Relaxed structures: Cmc21 Ag5SbS4(110) on Fd-3m C(111)

1 cell of Ag5SbS4(110) on 12 of C(111), with [1-10] along [01-1]; the film is strained by +3.6% and +1.6% in the plane and −2.7% along its normal. The learned potential PET-MAD placed the film on the substrate, for up to three pairs of terminations. DFT then relaxed up to 6 Å on each side of the interface, with the rest of the substrate held and the rest of the film rigid, and the same atoms of each slab alone.

The interface (40 Ag, 168 C, 12 H, 32 S and 8 Sb atoms), relaxed in r2SCAN+rVV10:
260
Lattice="-3.7747 -6.5379 0 7.5494 -4.3586 0 0 0 56" pbc="T T F"
H 1.26 -7.991 7.461
H 3.776 -7.991 7.461
H -2.515 -5.812 7.461
H 0.002 -5.812 7.461
H 2.518 -5.812 7.461
H 5.035 -5.812 7.461
H -1.257 -3.633 7.461
H 1.26 -3.632 7.461
H 3.776 -3.632 7.461
H 6.293 -3.633 7.461
H 0.002 -1.453 7.461
H 2.518 -1.453 7.461
C 1.259 -7.991 8.562
C 3.775 -7.991 8.562
C -2.516 -5.812 8.562
C 0 -5.812 8.562
C 2.517 -5.812 8.562
C 5.033 -5.812 8.562
C -1.258 -3.633 8.562
C 1.259 -3.633 8.562
C 3.775 -3.633 8.562
C 6.292 -3.633 8.562
C 0 -1.453 8.562
C 2.517 -1.453 8.562
C 3.775 -9.444 9.046
C 0.001 -7.265 9.046
C 2.517 -7.265 9.046
C 5.034 -7.265 9.046
C -1.258 -5.086 9.046
C 1.259 -5.086 9.046
C 3.775 -5.086 9.046
C 6.292 -5.086 9.046
C 0.001 -2.906 9.046
C 2.517 -2.906 9.046
C 5.034 -2.906 9.046
C 1.259 -0.727 9.046
C 3.775 -9.444 10.588
C 0 -7.265 10.588
C 2.517 -7.265 10.588
C 5.033 -7.265 10.588
C -1.258 -5.085 10.588
C 1.258 -5.085 10.588
C 3.775 -5.085 10.588
C 6.291 -5.085 10.588
C 0 -2.906 10.588
C 2.517 -2.906 10.588
C 5.033 -2.906 10.588
C 1.258 -0.727 10.588
C 2.517 -8.718 11.1
C -1.258 -6.538 11.1
C 1.259 -6.538 11.1
C 3.775 -6.538 11.1
C -2.516 -4.359 11.1
C 0 -4.359 11.1
C 2.517 -4.359 11.1
C 5.033 -4.359 11.1
C -1.258 -2.18 11.1
C 1.259 -2.18 11.1
C 3.775 -2.18 11.1
C 0 -0.001 11.1
C 2.516 -8.717 12.638
C -1.258 -6.538 12.638
C 1.258 -6.538 12.638
C 3.775 -6.538 12.638
C -2.516 -4.359 12.638
C 0 -4.359 12.638
C 2.517 -4.359 12.638
C 5.033 -4.359 12.638
C -1.258 -2.179 12.638
C 1.258 -2.179 12.638
C 3.775 -2.179 12.638
C 0 0 12.638
C 1.258 -7.991 13.151
C 3.775 -7.991 13.151
C -2.516 -5.811 13.151
C 0 -5.811 13.151
C 2.517 -5.811 13.151
C 5.033 -5.811 13.151
C -1.258 -3.632 13.151
C 1.258 -3.632 13.151
C 3.775 -3.632 13.151
C 6.291 -3.632 13.151
C 0 -1.453 13.151
C 2.516 -1.453 13.151
C 1.258 -7.991 14.692
C 3.775 -7.991 14.692
C -2.516 -5.811 14.692
C 0 -5.811 14.692
C 2.517 -5.811 14.692
C 5.033 -5.811 14.692
C -1.258 -3.632 14.692
C 1.258 -3.632 14.692
C 3.775 -3.632 14.692
C 6.291 -3.632 14.692
C 0 -1.453 14.692
C 2.516 -1.453 14.692
C 3.775 -9.444 15.206
C 0 -7.264 15.206
C 2.516 -7.264 15.206
C 5.033 -7.264 15.206
C -1.258 -5.085 15.206
C 1.258 -5.085 15.206
C 3.775 -5.085 15.206
C 6.291 -5.085 15.206
C 0 -2.906 15.206
C 2.516 -2.906 15.206
C 5.033 -2.906 15.206
C 1.258 -0.726 15.206
C 3.775 -9.444 16.747
C 0 -7.264 16.747
C 2.516 -7.264 16.747
C 5.033 -7.264 16.747
C -1.258 -5.085 16.747
C 1.258 -5.085 16.747
C 3.775 -5.085 16.747
C 6.291 -5.085 16.747
C 0 -2.906 16.747
C 2.516 -2.906 16.747
C 5.033 -2.906 16.747
C 1.258 -0.726 16.747
C 2.516 -8.717 17.261
C -1.258 -6.538 17.261
C 1.258 -6.538 17.261
C 3.775 -6.538 17.261
C -2.516 -4.359 17.261
C 0 -4.359 17.261
C 2.517 -4.359 17.261
C 5.033 -4.359 17.261
C -1.258 -2.179 17.261
C 1.258 -2.179 17.261
C 3.775 -2.179 17.261
C 0 0 17.261
C 3.771 -10.893 18.816
C 2.518 -8.718 18.792
C -1.259 -6.534 18.815
C 1.256 -6.54 18.818
C 3.778 -6.54 18.803
C -2.515 -4.361 18.806
C 0 -4.358 18.83
C 2.518 -4.356 18.819
C 5.03 -4.363 18.793
C -1.255 -2.181 18.808
C 1.252 -2.179 18.818
C 3.77 -2.177 18.794
C 1.261 -7.995 19.293
C 3.779 -7.993 19.296
C -2.52 -5.807 19.335
C 0.002 -5.814 19.318
C 2.52 -5.814 19.264
C 5.037 -5.819 19.301
C -1.262 -3.63 19.334
C 1.262 -3.632 19.322
C 3.778 -3.631 19.294
C 6.281 -3.631 19.31
C -0.007 -1.447 19.338
C 2.507 -1.447 19.304
C -1.25 -7.991 20.833
C 3.758 -7.987 20.843
C 5.019 -5.804 20.849
C 1.262 -7.99 20.861
C -2.522 -5.797 20.929
C -1.252 -3.636 20.907
C 3.777 -3.628 20.856
C 6.272 -3.622 20.879
C -0.017 -1.447 20.935
C 0.006 -5.817 20.981
C 1.266 -3.629 20.997
C 2.522 -5.808 21.081
C 2.508 -7.271 21.249
C 1.24 -9.431 21.33
C 1.26 -5.083 21.262
C 3.784 -5.063 21.271
C 3.744 -9.433 21.353
C -2.508 -7.264 21.377
C 0.012 -7.302 21.366
C 5.012 -7.263 21.351
C -1.258 -5.078 21.399
C 6.256 -5.062 21.367
C -0.008 -2.903 21.408
C 2.557 -2.889 21.369
Sb -0.134 -8.639 23.238
S -2.429 -7.282 23.227
S 4.84 -7.234 23.175
Ag 5.452 -4.839 23.448
Ag 3.269 -9.103 23.464
Ag -1.115 -5.199 23.599
Ag 0.004 -2.745 23.574
S 3.933 -4.8 25.478
Ag 1.429 -4.529 25.534
S 2.579 -8.373 25.703
S -0.64 -5.927 25.854
S 0.046 -2.189 25.92
Ag 3.477 -10.662 25.994
Sb 4.515 -7.006 26.612
Ag 4.348 -2.891 27.044
Ag 1.042 -6.407 27.627
Ag 1.515 -2.459 27.897
Ag -2.003 -5.747 28.043
S 3.332 -6.351 28.675
S 7.005 -4.349 28.692
S -0.237 -8.195 29.067
S -0.344 -4.006 29.055
Ag 3.086 -8.647 29.725
Ag 4.021 -4.052 29.687
Ag 5.994 -6.435 30.12
Ag 1.067 -0.711 30.483
Sb 0.762 -5.031 30.99
Ag 3.427 -1.986 31.744
S 4.648 -5.308 31.955
S 2.182 -8.376 32.083
S -1.338 -5.733 32.063
S 1.011 -2.863 32.183
Ag 5.052 -7.849 32.42
Sb 6.393 -4.01 33.155
Ag 2.768 -6.391 33.634
Ag 2.641 -3.466 34.049
Ag -0.607 -6.375 34.411
Ag -0.383 -2.942 34.449
S 4.85 -8.082 35.097
S 4.952 -3.546 35.081
S 1.383 -5.39 35.473
S 1.276 -1.201 35.46
Ag 1.866 -7.786 36.092
Ag 4.706 -5.842 36.13
Ag 3.839 -10.168 36.526
Ag -1.089 -4.444 36.889
Sb 2.381 -2.226 37.395
Ag 1.271 -5.719 38.149
S 2.493 -9.041 38.36
S 3.801 -5.571 38.488
S 0.281 -2.928 38.469
S -1.145 -6.596 38.588
Ag 6.671 -5.045 38.825
Sb 4.237 -7.743 39.56
Ag 4.388 -3.587 40.039
Ag 0.486 -7.199 40.454
Ag 1.013 -3.57 40.816
Ag -2.539 -6.675 40.854
S 2.797 -7.279 41.486
S 6.469 -5.277 41.502
S -0.88 -4.934 41.865
S 3.002 -2.585 41.878
Ag 2.55 -9.575 42.536
Ag 3.486 -4.981 42.497
Ag 5.477 -7.27 42.824
Ag 0.568 -1.758 43.268
Sb 0.194 -5.859 43.855
Ag 2.88 -3.02 44.597
S 4.074 -6.344 44.786
S 1.618 -9.494 44.938
Ag 4.317 -8.82 44.877
S -1.989 -6.561 44.876
S 0.464 -3.716 45.069
Sb 5.733 -5.092 46.153
Ag 2.242 -7.391 46.392
Ag -0.65 -6.706 46.843
Ag 1.96 -4.584 46.87
S 4.21 -4.767 47.996
Ag 0.667 -8.96 48.242
S 1.031 -6.622 48.479

The slab of Fd-3m C(111) alone (168 C and 12 H atoms), relaxed in r2SCAN+rVV10:
180
Lattice="-3.7747 -6.5379 0 7.5494 -4.3586 0 0 0 28" pbc="T T F"
H 1.26 -7.991 7.021
H 3.776 -7.991 7.021
H -2.515 -5.812 7.021
H 0.002 -5.812 7.021
H 2.518 -5.812 7.021
H 5.035 -5.812 7.021
H -1.257 -3.633 7.021
H 1.26 -3.632 7.021
H 3.776 -3.632 7.021
H 6.293 -3.633 7.021
H 0.002 -1.453 7.021
H 2.518 -1.453 7.021
C 1.259 -7.991 8.121
C 3.775 -7.991 8.121
C -2.516 -5.812 8.121
C 0 -5.812 8.121
C 2.517 -5.812 8.121
C 5.033 -5.812 8.121
C -1.258 -3.633 8.121
C 1.259 -3.633 8.121
C 3.775 -3.633 8.121
C 6.292 -3.633 8.121
C 0 -1.453 8.121
C 2.517 -1.453 8.121
C 3.775 -9.444 8.605
C 0.001 -7.265 8.605
C 2.517 -7.265 8.605
C 5.034 -7.265 8.605
C -1.258 -5.086 8.605
C 1.259 -5.086 8.605
C 3.775 -5.086 8.605
C 6.292 -5.086 8.605
C 0.001 -2.906 8.605
C 2.517 -2.906 8.605
C 5.034 -2.906 8.605
C 1.259 -0.727 8.605
C 3.775 -9.444 10.147
C 0 -7.265 10.147
C 2.517 -7.265 10.147
C 5.033 -7.265 10.147
C -1.258 -5.085 10.147
C 1.258 -5.085 10.147
C 3.775 -5.085 10.147
C 6.291 -5.085 10.147
C 0 -2.906 10.147
C 2.517 -2.906 10.147
C 5.033 -2.906 10.147
C 1.258 -0.727 10.147
C 2.517 -8.718 10.659
C -1.258 -6.538 10.659
C 1.259 -6.538 10.659
C 3.775 -6.538 10.659
C -2.516 -4.359 10.659
C 0 -4.359 10.659
C 2.517 -4.359 10.659
C 5.033 -4.359 10.659
C -1.258 -2.18 10.659
C 1.259 -2.18 10.659
C 3.775 -2.18 10.659
C 0 -0.001 10.659
C 2.516 -8.717 12.197
C -1.258 -6.538 12.197
C 1.258 -6.538 12.197
C 3.775 -6.538 12.197
C -2.516 -4.359 12.197
C 0 -4.359 12.197
C 2.517 -4.359 12.197
C 5.033 -4.359 12.197
C -1.258 -2.179 12.197
C 1.258 -2.179 12.197
C 3.775 -2.179 12.197
C 0 0 12.197
C 1.258 -7.991 12.71
C 3.775 -7.991 12.71
C -2.516 -5.811 12.71
C 0 -5.811 12.71
C 2.517 -5.811 12.71
C 5.033 -5.811 12.71
C -1.258 -3.632 12.71
C 1.258 -3.632 12.71
C 3.775 -3.632 12.71
C 6.291 -3.632 12.71
C 0 -1.453 12.71
C 2.516 -1.453 12.71
C 1.258 -7.991 14.252
C 3.775 -7.991 14.252
C -2.516 -5.811 14.252
C 0 -5.811 14.252
C 2.517 -5.811 14.252
C 5.033 -5.811 14.252
C -1.258 -3.632 14.252
C 1.258 -3.632 14.252
C 3.775 -3.632 14.252
C 6.291 -3.632 14.252
C 0 -1.453 14.252
C 2.516 -1.453 14.252
C 3.775 -9.444 14.765
C 0 -7.264 14.765
C 2.516 -7.264 14.765
C 5.033 -7.264 14.765
C -1.258 -5.085 14.765
C 1.258 -5.085 14.765
C 3.775 -5.085 14.765
C 6.291 -5.085 14.765
C 0 -2.906 14.765
C 2.516 -2.906 14.765
C 5.033 -2.906 14.765
C 1.258 -0.726 14.765
C 3.775 -9.444 16.306
C 0 -7.264 16.306
C 2.516 -7.264 16.306
C 5.033 -7.264 16.306
C -1.258 -5.085 16.306
C 1.258 -5.085 16.306
C 3.775 -5.085 16.306
C 6.291 -5.085 16.306
C 0 -2.906 16.306
C 2.516 -2.906 16.306
C 5.033 -2.906 16.306
C 1.258 -0.726 16.306
C 2.516 -8.717 16.82
C -1.258 -6.538 16.82
C 1.258 -6.538 16.82
C 3.775 -6.538 16.82
C -2.516 -4.359 16.82
C 0 -4.359 16.82
C 2.517 -4.359 16.82
C 5.033 -4.359 16.82
C -1.258 -2.179 16.82
C 1.258 -2.179 16.82
C 3.775 -2.179 16.82
C 0 0 16.82
C 3.775 -10.895 18.376
C 2.513 -8.713 18.376
C 5.03 -8.716 18.376
C -1.259 -6.537 18.378
C 1.253 -6.537 18.377
C 3.773 -6.538 18.378
C 6.288 -6.536 18.378
C -0.001 -4.355 18.378
C 2.513 -4.361 18.377
C 5.033 -4.356 18.376
C 1.255 -2.178 18.377
C 3.773 -2.181 18.376
C 2.517 -10.166 18.859
C 1.254 -7.99 18.86
C 3.773 -7.992 18.861
C -2.518 -5.809 18.86
C -0.002 -5.807 18.861
C 2.513 -5.813 18.86
C 5.03 -5.808 18.861
C -1.262 -3.631 18.858
C 1.258 -3.63 18.861
C 3.771 -3.634 18.86
C 2.515 -1.453 18.86
C -0.003 -1.45 18.859
C 2.512 -10.166 20.548
C 1.252 -7.988 20.549
C 3.771 -7.987 20.548
C -2.52 -5.809 20.549
C -0.004 -5.808 20.548
C 2.513 -5.808 20.548
C 5.029 -5.809 20.549
C -1.261 -3.63 20.546
C 1.252 -3.629 20.549
C 3.767 -3.628 20.548
C -0.006 -1.448 20.547
C 2.511 -1.449 20.548
C 3.77 -9.44 20.814
C -0.006 -7.26 20.815
C 2.511 -7.261 20.814
C 5.03 -7.263 20.814
C -1.262 -5.082 20.814
C 1.254 -5.082 20.814
C 3.771 -5.081 20.815
C 6.286 -5.081 20.816
C -0.005 -2.9 20.814
C 2.51 -2.901 20.816
C 5.026 -2.904 20.814
C 1.252 -0.724 20.816

The strained slab of Cmc21 Ag5SbS4(110) alone (40 Ag, 32 S and 8 Sb atoms), relaxed in r2SCAN+rVV10:
80
Lattice="-3.7747 -6.5379 0 7.5494 -4.3586 0 0 0 40.32" pbc="T T F"
S -1.666 -2.929 7
Ag 0.165 -1.433 7.207
S -1.703 -6.6 7.447
Ag 4.592 -9.106 8.579
Ag 5.118 -5.731 8.584
Ag -0.399 -3.581 9.067
Sb -0.66 -7.752 9.285
S 3.067 -8.226 10.384
S 1.111 -1.969 10.528
S 4.295 -4.681 10.555
Ag 1.852 -4.615 10.607
S -0.404 -5.68 10.662
Ag 3.674 -10.668 10.81
Sb 4.796 -6.911 11.562
Ag 1.442 -9.321 12.172
Ag 1.111 -6.461 12.603
Ag -1.873 -5.854 12.927
Ag 1.59 -2.659 12.952
S 3.462 -6.458 13.559
S 7.134 -4.456 13.575
S -0.214 -4.113 13.938
S -0.107 -8.302 13.951
Ag 3.215 -8.754 14.608
Ag 4.151 -4.16 14.57
Ag 6.123 -6.542 15.004
Ag 1.196 -0.818 15.367
Sb 0.891 -5.138 15.873
Ag 3.556 -2.093 16.627
S 4.778 -5.415 16.838
S -1.209 -5.84 16.947
S 2.311 -8.483 16.966
S 1.14 -2.97 17.066
Ag 5.181 -7.957 17.303
Sb 6.522 -4.117 18.038
Ag 2.898 -6.499 18.517
Ag 2.771 -3.574 18.932
Ag -0.477 -6.482 19.294
Ag -0.254 -3.049 19.332
S 4.979 -8.189 19.98
S 5.081 -3.654 19.964
S 1.405 -1.308 20.343
S 1.512 -5.497 20.356
Ag 1.995 -7.893 20.975
Ag 4.835 -5.949 21.014
Ag 3.968 -10.275 21.409
Ag -0.959 -4.551 21.772
Sb 2.51 -2.333 22.279
Ag 1.401 -5.826 23.032
S 2.622 -9.148 23.244
S 3.93 -5.678 23.372
S 0.41 -3.035 23.352
S -1.015 -6.704 23.472
Ag 6.801 -5.152 23.709
Sb 4.367 -7.85 24.444
Ag 4.517 -3.694 24.922
Ag 0.615 -7.306 25.338
Ag -2.409 -6.782 25.737
Ag 1.142 -3.678 25.699
S 2.926 -7.387 26.369
S 6.599 -5.384 26.386
S -0.75 -5.041 26.749
S 3.131 -2.692 26.761
Ag 2.68 -9.682 27.419
Ag 3.615 -5.088 27.381
Ag 5.606 -7.377 27.707
Ag 0.697 -1.865 28.151
Sb 0.323 -5.967 28.738
Ag 3.009 -3.127 29.481
S 4.203 -6.451 29.669
S 1.748 -9.601 29.821
Ag 4.446 -8.927 29.761
S -1.859 -6.668 29.759
S 0.593 -3.823 29.952
Sb 5.862 -5.199 31.036
Ag 2.371 -7.498 31.276
Ag -0.521 -6.813 31.726
Ag 2.09 -4.692 31.753
S 4.339 -4.874 32.88
Ag 0.796 -9.067 33.125
S 1.161 -6.729 33.362
